Relaxed structures: P63/mmc NiAs(10-10) on Pm-3m NiAl(110)

2 cells of NiAs(10-10) on 3 of NiAl(110), with [0001] along [1-11]; the film is strained by −1.0% and −2.6% in the plane and +2.1% along its normal. The learned potential PET-MAD placed the film on the substrate, for up to three pairs of terminations. DFT then relaxed up to 6 Å on each side of the interface, with the rest of the substrate held and the rest of the film rigid, and the same atoms of each slab alone.

The interface (18 Al, 16 As and 34 Ni atoms), relaxed in r2SCAN+rVV10:
68
Lattice="2.8572 4.0408 0 -5.7145 4.0408 0 0 0 38.4" pbc="T T F"
Al -4.286 4.044 7.566
Al -1.429 4.044 7.566
Al 1.428 4.044 7.566
Ni -2.857 2.023 7.704
Ni 0 2.023 7.704
Ni -2.857 6.063 7.704
Al -1.429 2.02 9.626
Al 1.428 2.02 9.626
Al -1.429 6.061 9.626
Ni -2.858 4.04 9.681
Ni -0.001 4.04 9.681
Ni 2.856 4.04 9.681
Ni -2.857 2.02 11.649
Ni 0 2.02 11.649
Ni -2.857 6.061 11.649
Al -4.286 4.041 11.658
Al -1.429 4.041 11.658
Al 1.428 4.041 11.658
Al -1.429 2.02 13.68
Al 1.406 2.007 13.691
Ni -0.001 4.039 13.657
Ni 2.839 4.015 13.681
Ni -2.837 4.067 13.679
Al -1.404 6.074 13.692
Al -4.282 4.041 15.655
Al 1.372 4 15.681
Al -1.376 4.079 15.687
Ni -2.856 6.061 15.704
Ni -0.087 1.98 15.764
Ni -2.768 2.058 15.764
Ni 2.732 3.989 17.595
Ni -2.733 4.093 17.614
Al -4.339 5.868 17.638
Al -1.376 6.253 17.631
Ni 0.001 4.032 17.788
Al -1.428 2.017 18.009
As 1.653 3.302 19.562
As -1.597 4.783 19.563
Ni -0.567 2.923 20.45
Ni -3.681 5.126 20.503
Ni 0.614 5.134 20.5
Ni -2.003 6.973 20.559
As -0.026 0.942 21.553
As -2.783 3.091 21.55
As 0.014 4.02 22.574
As -2.85 6.037 22.578
Ni 0.728 2.003 23.649
Ni -2.122 4.018 23.64
Ni 2.154 4.027 23.635
Ni -0.703 6.045 23.64
As -1.416 2.001 24.729
As -4.273 4.022 24.729
As 1.442 3.012 25.726
As -1.415 5.033 25.726
Ni -0.697 3.016 26.802
Ni -3.555 5.036 26.802
Ni 0.723 5.029 26.802
Ni -2.134 7.05 26.802
As 0.013 0.992 27.825
As -2.844 3.012 27.825
As 0.011 4.023 28.95
As -2.846 6.043 28.95
Ni 0.705 1.973 29.827
Ni -2.153 3.993 29.827
Ni 2.173 4.05 29.823
Ni -0.684 6.071 29.823
As -1.418 1.999 30.928
As -4.275 4.02 30.928

The strained slab of P63/mmc NiAs(10-10) alone (16 As and 16 Ni atoms), relaxed in r2SCAN+rVV10:
32
Lattice="2.8572 4.0408 0 -5.7145 4.0408 0 0 0 25.6" pbc="T T F"
As 1.248 2.725 7.059
As -1.22 5.295 7.06
Ni -0.911 3.202 8.171
Ni 0.941 4.817 8.171
Ni -3.296 4.888 8.171
Ni -2.391 7.173 8.171
As 0.18 1.214 9.025
As -3.009 2.764 9.023
As 0.014 4.009 10.188
As -2.843 6.029 10.188
Ni 0.734 1.998 11.249
Ni -2.138 3.996 11.214
Ni 2.168 4.025 11.208
Ni -0.705 6.024 11.246
As -1.414 1.99 12.298
As -4.271 4.01 12.298
As 1.444 3.001 13.295
As -1.414 5.021 13.295
Ni -0.696 3.004 14.372
Ni -3.553 5.025 14.372
Ni 0.725 5.018 14.371
Ni -2.132 7.038 14.371
As 0.015 0.98 15.394
As -2.842 3.001 15.394
As 0.013 4.011 16.519
As -2.845 6.031 16.519
Ni 0.706 1.961 17.396
Ni -2.151 3.981 17.396
Ni 2.175 4.039 17.392
Ni -0.682 6.059 17.392
As -1.416 1.988 18.498
As -4.273 4.008 18.498
